Relaxed point defects in Ba2TaAlO6 (P63mc)

Each is one defect in a periodic cell, named by the atoms that it adds and removes. Nearby atoms may have rearranged, and its site needn't be the most stable one. Unless it was free, the lattice is the bulk crystal's, which may come from another functional.

One interstitial Cu atom (Al12Ba24CuO72Ta12, charge +1), loosely relaxed in r2SCAN:
121
Lattice="8.5368 4.9287 0 0 9.8574 0 0 0 18.5633" pbc="T T T"
Ta 5.732 3.309 1.068
Ta 2.859 8.191 1.068
Ta 8.523 8.237 1.067
Ba 2.858 1.649 2.034
O 0.019 1.644 2.248
O 1.443 4.116 2.246
O 4.273 4.115 2.245
O 1.433 9.05 2.247
O 4.289 9.046 2.246
O 5.702 11.499 2.245
O 2.86 6.562 2.263
O 7.113 9.052 2.263
O 7.143 13.98 2.262
Ba 0.016 6.58 2.516
Ba 5.708 6.578 2.516
Al 0.018 0.009 3.249
Al 2.86 4.931 3.247
Al 5.705 9.868 3.247
O 1.244 0.719 4.56
Ba 0.004 3.298 4.611
O 2.85 3.52 4.556
O 1.58 5.679 4.612
O 4.133 5.673 4.606
O 7.274 5.669 4.608
Ba 2.861 8.209 4.613
O 0.013 8.389 4.609
O 5.712 8.38 4.616
O 4.479 10.56 4.554
O 6.981 10.596 4.605
Cu 2.873 11.508 4.622
Ba 5.719 13.157 4.609
Ta 2.855 4.962 5.975
Ta 5.727 9.844 5.976
Ta 8.53 14.78 5.975
Ba 0.011 6.579 6.829
Ba 5.702 6.576 6.83
O 0.026 1.686 7.019
O 1.41 4.083 7.02
O 4.305 4.081 7.015
O 7.089 4.093 7.021
O 2.858 6.621 7.022
O 1.475 9.035 7.019
O 4.242 9.036 7.02
O 7.166 9.021 7.023
O 5.688 11.542 7.015
Ba 2.855 1.649 7.227
Al 0.006 3.296 8.188
Al 5.709 3.295 8.188
Al 2.857 8.214 8.189
O 1.419 2.479 9.313
O 4.293 2.478 9.311
O 0.011 4.926 9.254
Ba 2.859 4.941 9.314
O 5.703 4.926 9.252
O 1.442 7.403 9.253
O 4.271 7.404 9.255
O 7.133 7.405 9.253
O 2.856 9.847 9.313
Ba 0.006 9.859 9.317
Ba 5.709 9.861 9.315
O 7.117 12.333 9.252
Ta 0.01 6.579 10.373
Ta 5.702 6.578 10.373
Ta 2.856 1.65 10.484
O 1.423 0.823 11.589
O 2.856 3.306 11.588
O 1.445 5.751 11.55
O 4.268 5.752 11.554
O 7.135 5.751 11.551
O 0.01 8.234 11.553
O 5.701 8.233 11.553
O 4.291 10.679 11.586
O 7.114 10.68 11.553
Ba 0.002 3.298 11.808
Ba 5.708 3.297 11.807
Ba 2.855 8.214 11.808
Al 0.001 0.002 12.559
Al 2.856 4.947 12.56
Al 5.711 9.859 12.56
O 0.004 1.481 13.883
Ba 2.857 1.651 13.921
O 1.577 4.206 13.882
O 4.135 4.206 13.882
O 7.266 4.197 13.879
O 2.856 6.417 13.879
Ba 0.009 6.58 13.905
Ba 5.701 6.579 13.906
O 1.283 9.124 13.883
O 4.429 9.122 13.883
O 6.983 9.126 13.879
O 5.708 11.339 13.883
Ta 0.004 0.005 15.23
Ta 2.856 4.944 15.229
Ta 5.708 9.862 15.229
Ba 0.006 3.296 16.087
Ba 5.71 3.296 16.086
Ba 2.858 8.215 16.088
O 1.474 0.851 16.264
O 2.858 3.248 16.264
O 1.398 5.776 16.29
O 4.316 5.776 16.289
O 7.091 5.779 16.29
O 0.014 8.182 16.289
O 5.702 8.181 16.289
O 4.24 10.71 16.265
O 7.16 10.707 16.288
Al 2.857 1.651 17.347
Al 0.012 6.579 17.435
Al 5.703 6.579 17.435
O 1.431 2.474 18.482
O 4.284 2.475 18.483
Ba 2.855 4.944 18.549
O 0.001 4.952 18.526
O 5.711 4.952 18.527
O 1.425 7.385 18.527
O 4.29 7.383 18.525
O 7.108 7.401 18.526
O 2.857 9.86 18.483
Ba 5.707 9.86 18.548
O 7.144 12.328 18.526
Ba 0.005 0.004 18.55

One interstitial Cu atom (Al12Ba24CuO72Ta12, charge -1), loosely relaxed in r2SCAN:
121
Lattice="8.5368 4.9287 0 0 9.8574 0 0 0 18.5633" pbc="T T T"
Ba 2.845 4.947 0.014
Ba 8.528 4.964 0.016
Ba 5.7 9.893 0.015
Ta 2.847 8.252 1.028
Ta 5.699 3.323 1.091
Ta 8.531 8.252 1.091
O 2.848 6.564 2.214
O 8.498 6.606 2.22
O 1.411 9.078 2.212
O 4.284 9.078 2.214
O 5.732 11.535 2.22
O 1.42 4.157 2.264
O 4.273 4.159 2.262
O 7.133 4.152 2.274
O 7.098 9.081 2.272
Ba 2.848 1.695 2.496
Ba 5.706 6.612 2.517
Ba 8.527 11.54 2.517
Al 2.847 4.953 3.26
Al 8.531 5.014 3.283
Al 5.7 9.943 3.284
Ba 2.852 8.189 4.344
O 1.258 0.883 4.457
O 2.847 3.578 4.545
O 4.437 10.739 4.46
Ba 5.772 3.362 4.645
O 7.306 5.694 4.616
O 1.572 5.763 4.604
O 4.125 5.759 4.604
Ba 8.463 8.286 4.646
O 0.105 8.44 4.597
O 5.595 8.441 4.598
O 6.927 10.624 4.611
Ta 2.846 5.083 5.962
Ta 0.218 9.879 5.969
Ta 5.486 9.881 5.971
Ba 2.849 2.147 6.648
Cu 2.845 9.466 6.671
Ba 5.816 6.534 6.793
Ba 8.412 11.464 6.795
O 0.084 1.704 7.028
O 1.325 4.229 7.02
O 4.364 4.232 7.03
O 7.106 9.019 7.032
O 5.609 11.564 7.025
O 7.121 13.956 7.024
O 2.844 6.608 7.137
O 1.236 8.715 7.306
O 4.453 8.714 7.305
Al 5.733 3.318 8.157
Al 8.495 8.242 8.156
Al 2.846 7.983 8.458
O 1.426 2.447 9.268
Ba 2.846 4.845 9.347
O 5.71 4.864 9.326
O 7.109 7.352 9.29
O 2.846 9.737 9.343
Ba 5.705 9.827 9.316
O 8.519 9.794 9.321
O 4.266 12.303 9.269
O 7.12 12.282 9.286
Ba 8.525 14.758 9.317
O 1.48 7.277 9.448
O 4.212 7.277 9.447
Ta 5.71 6.514 10.431
Ta 2.846 11.447 10.354
Ta 8.518 11.442 10.43
O 2.845 3.241 11.591
O 1.413 5.669 11.632
O 4.275 5.67 11.634
O 7.132 5.705 11.614
O 5.706 8.184 11.609
O 1.407 10.641 11.578
O 4.284 10.64 11.576
O 7.095 10.633 11.614
O 8.519 13.111 11.608
Ba 0.007 3.245 11.816
Ba 5.682 13.104 11.817
Ba 2.844 8.173 11.862
Al 2.844 4.876 12.579
Al 0.005 9.824 12.57
Al 5.683 9.823 12.57
O 0.001 1.465 13.903
O 1.567 4.157 13.927
O 4.12 4.157 13.926
O 2.844 6.385 13.916
Ba 5.691 6.553 13.929
O 1.276 9.106 13.906
O 4.411 9.105 13.907
O 6.972 9.103 13.921
O 5.688 11.322 13.903
Ba 2.844 11.486 13.899
Ba 8.533 11.482 13.928
O 7.253 14.032 13.922
Ta 8.532 4.931 15.249
Ta 5.694 9.86 15.249
Ta 2.844 4.918 15.255
Ba -0.001 3.289 16.116
Ba 5.691 3.289 16.116
Ba 2.846 8.217 16.085
O 1.456 0.851 16.298
O 2.846 3.24 16.316
O 1.386 5.77 16.304
O 4.304 5.77 16.303
O 7.079 5.782 16.302
O 0.005 8.176 16.3
O 5.687 8.177 16.3
O 4.235 10.709 16.299
O 7.148 10.71 16.302
Al 2.846 1.666 17.443
Al 5.693 6.593 17.451
Al 8.536 11.522 17.451
O 1.426 2.492 18.532
O 4.266 2.492 18.531
O 5.698 4.984 18.535
O 1.419 7.415 18.503
O 4.274 7.415 18.503
O 7.098 7.435 18.518
O 2.846 9.898 18.501
O 8.531 9.912 18.535
O 7.131 12.364 18.518

One interstitial Cu atom (Al12Ba24CuO72Ta12, atomic moments summing to 0.7 μB), relaxed in r2SCAN:
121
Lattice="8.5368 4.9287 0 0 9.8574 0 0 0 18.5633" pbc="T T T"
Ba 2.846 4.925 0.018
Ba 8.526 4.946 0.014
Ba 5.703 9.875 0.014
Ta 2.847 8.232 1.009
Ta 5.696 3.298 1.091
Ta 8.534 8.227 1.09
O 2.848 6.542 2.21
O 8.508 6.578 2.237
O 1.409 9.056 2.216
O 4.286 9.056 2.218
O 5.724 11.507 2.24
O 1.429 4.12 2.285
O 4.265 4.12 2.283
O 7.128 4.13 2.281
O 7.104 9.058 2.278
Ba 2.848 1.668 2.518
Ba 5.709 6.588 2.502
Ba 8.526 11.517 2.503
Al 2.848 4.917 3.259
Al 8.533 4.973 3.263
Al 5.7 9.899 3.262
Ba 2.851 8.141 4.3
O 1.254 0.834 4.495
O 4.443 10.686 4.502
Ba 5.723 3.341 4.642
O 2.848 3.542 4.627
O 1.572 5.746 4.596
O 4.125 5.744 4.596
O 7.275 5.687 4.616
Ba 8.514 8.266 4.641
O 0.072 8.425 4.602
O 5.627 8.424 4.602
O 6.961 10.613 4.613
Ta 0.106 9.897 5.943
Ta 5.597 9.898 5.942
Ta 2.847 5.089 5.954
Cu 2.838 9.423 6.542
Ba 5.772 6.57 6.817
Ba 8.455 11.498 6.82
Ba 2.848 2.076 6.9
O 0.064 1.718 7.022
O 7.083 4.12 7.015
O 1.38 4.209 7.023
O 4.312 4.213 7.028
O 7.145 9.043 7.017
O 5.63 11.577 7.019
O 2.845 6.667 7.101
O 4.455 8.835 7.244
O 1.23 8.826 7.259
Al 5.734 3.326 8.177
Al 8.495 8.251 8.177
Al 2.843 8.045 8.458
O 1.423 2.465 9.276
O 4.269 2.465 9.275
O 5.705 4.894 9.307
Ba 8.52 4.927 9.322
O 7.107 7.38 9.278
O 2.846 9.778 9.32
O 8.524 9.823 9.304
Ba 5.708 9.854 9.319
O 7.121 12.308 9.277
Ba 2.846 4.887 9.351
O 1.468 7.319 9.413
O 4.225 7.322 9.408
Ta 5.707 6.539 10.431
Ta 2.845 11.469 10.4
Ta 8.519 11.467 10.432
O 2.845 3.261 11.588
O 1.417 5.695 11.616
O 4.27 5.697 11.616
O 7.131 5.724 11.599
O 5.703 8.204 11.596
O 1.41 10.655 11.577
O 4.28 10.654 11.575
O 7.094 10.652 11.601
O 8.521 13.132 11.597
Ba 0.002 3.266 11.826
Ba 5.685 13.124 11.826
Ba 2.843 8.184 11.868
Al 2.844 4.897 12.584
Al 0 9.837 12.576
Al 5.688 9.836 12.575
O 0 1.467 13.903
O 1.567 4.166 13.918
O 4.12 4.167 13.917
O 2.844 6.389 13.912
Ba 5.691 6.557 13.93
O 1.275 9.11 13.902
O 4.412 9.11 13.902
O 6.972 9.109 13.912
O 5.688 11.324 13.902
Ba 2.843 11.491 13.921
Ba 8.533 11.486 13.93
O 7.253 14.038 13.913
Ta 2.844 4.916 15.257
Ta 8.531 4.927 15.251
Ta 5.694 9.856 15.25
Ba 2.845 8.211 16.073
Ba 8.536 8.212 16.113
Ba 5.691 13.141 16.113
O 1.455 0.844 16.301
O 2.846 3.235 16.314
O 1.386 5.763 16.305
O 4.305 5.762 16.305
O 7.077 5.772 16.307
O 0.002 8.17 16.299
O 5.69 8.171 16.299
O 4.236 10.702 16.302
O 7.15 10.7 16.305
Al 2.846 1.653 17.445
Al 0 6.578 17.447
Al 5.693 6.578 17.448
O 1.43 2.473 18.539
O 4.264 2.473 18.54
O 0.001 4.962 18.546
O 5.692 4.962 18.547
O 1.417 7.4 18.501
O 4.276 7.4 18.501
O 7.1 7.412 18.53
O 2.847 9.881 18.503
O 7.129 12.341 18.53

One interstitial Cu atom (Al12Ba24CuO72Ta12, charge +2, atomic moments summing to 0.9 μB), loosely relaxed in r2SCAN:
121
Lattice="8.5368 4.9287 0 0 9.8574 0 0 0 18.5633" pbc="T T T"
Ta 5.728 3.308 1.06
Ta 2.857 8.191 1.059
Ta 8.52 8.238 1.054
Ba 2.852 1.652 1.954
O 0.024 1.648 2.247
O 1.441 4.108 2.248
O 4.266 4.098 2.25
O 7.144 4.126 2.271
O 2.856 6.557 2.271
O 1.442 9.063 2.25
O 4.282 9.052 2.252
O 7.111 9.051 2.27
O 5.694 11.501 2.251
Ba 0.014 6.582 2.49
Ba 5.702 6.575 2.49
Al 0.032 0.026 3.231
Al 2.85 4.912 3.231
Al 5.699 9.866 3.228
O 4.445 10.586 4.537
O 1.305 0.784 4.56
Ba 5.76 3.33 4.595
O 2.827 3.439 4.556
O 1.586 5.634 4.614
O 4.117 5.596 4.601
O 7.318 5.689 4.609
Ba 2.852 8.159 4.594
Ba 8.511 8.243 4.59
O 0.07 8.443 4.601
O 5.671 8.413 4.615
O 6.933 10.62 4.609
Cu 2.91 11.489 4.601
Ta 8.532 4.936 6.003
Ta 2.846 4.956 6.004
Ta 5.742 9.838 6.01
Ba 0.014 6.585 6.861
Ba 5.7 6.571 6.861
O 0.033 1.694 7.02
O 1.408 4.075 7.019
O 4.304 4.074 7.011
O 7.102 4.099 7.01
O 2.858 6.61 7.012
O 1.483 9.042 7.012
O 4.238 9.041 7.008
O 7.165 9.021 7.021
O 5.684 11.544 7.006
Ba 2.855 1.651 7.273
Al 0.012 3.293 8.215
Al 5.703 3.294 8.207
Al 2.856 8.22 8.209
O 0.009 4.929 9.244
O 5.704 4.929 9.241
O 1.441 7.402 9.241
O 4.273 7.402 9.24
O 7.13 7.405 9.244
O 7.12 12.333 9.239
Ba 0.007 0.004 9.34
O 1.42 2.479 9.318
O 4.294 2.479 9.314
Ba 2.858 4.94 9.34
O 2.857 9.848 9.315
Ba 5.705 9.863 9.342
Ta 0.011 6.579 10.387
Ta 5.702 6.579 10.387
Ta 2.857 1.65 10.508
O 1.444 5.751 11.546
O 4.268 5.752 11.547
O 7.135 5.751 11.546
O 0.01 8.234 11.547
O 5.701 8.234 11.547
O 7.114 10.681 11.547
O 1.422 0.822 11.59
O 2.857 3.307 11.59
O 4.292 10.679 11.589
Ba 0.001 3.299 11.827
Ba 5.71 3.299 11.826
Ba 2.855 8.211 11.826
Al 0 0.002 12.568
Al 2.856 4.949 12.568
Al 5.712 9.859 12.568
O 0.002 1.481 13.882
Ba 2.856 1.651 13.931
O 1.576 4.208 13.881
O 4.135 4.208 13.881
O 7.266 4.197 13.879
O 2.856 6.417 13.878
Ba 0.01 6.58 13.91
Ba 5.701 6.579 13.91
O 1.281 9.122 13.881
O 4.43 9.121 13.881
O 6.983 9.126 13.877
O 5.709 11.338 13.881
Ta 0.004 0.005 15.228
Ta 2.855 4.944 15.228
Ta 5.707 9.862 15.227
Ba 0.007 3.296 16.07
Ba 5.705 3.295 16.073
Ba 2.856 8.218 16.073
O 1.472 0.851 16.263
O 2.857 3.249 16.263
O 1.399 5.777 16.295
O 4.313 5.776 16.293
O 7.091 5.778 16.295
O 0.012 8.183 16.294
O 5.701 8.183 16.293
O 4.24 10.709 16.263
O 7.158 10.706 16.293
Al 2.857 1.65 17.327
Al 0.01 6.58 17.427
Al 5.702 6.578 17.427
Ba 0.009 0.006 18.544
O 1.423 2.478 18.471
O 4.29 2.477 18.472
Ba 2.856 4.937 18.544
O 5.712 4.954 18.535
O 1.422 7.382 18.536
O 4.289 7.381 18.534
O 7.102 7.401 18.533
O 2.858 9.852 18.472
Ba 5.701 9.865 18.543
O 8.535 9.884 18.532
O 7.146 12.329 18.534
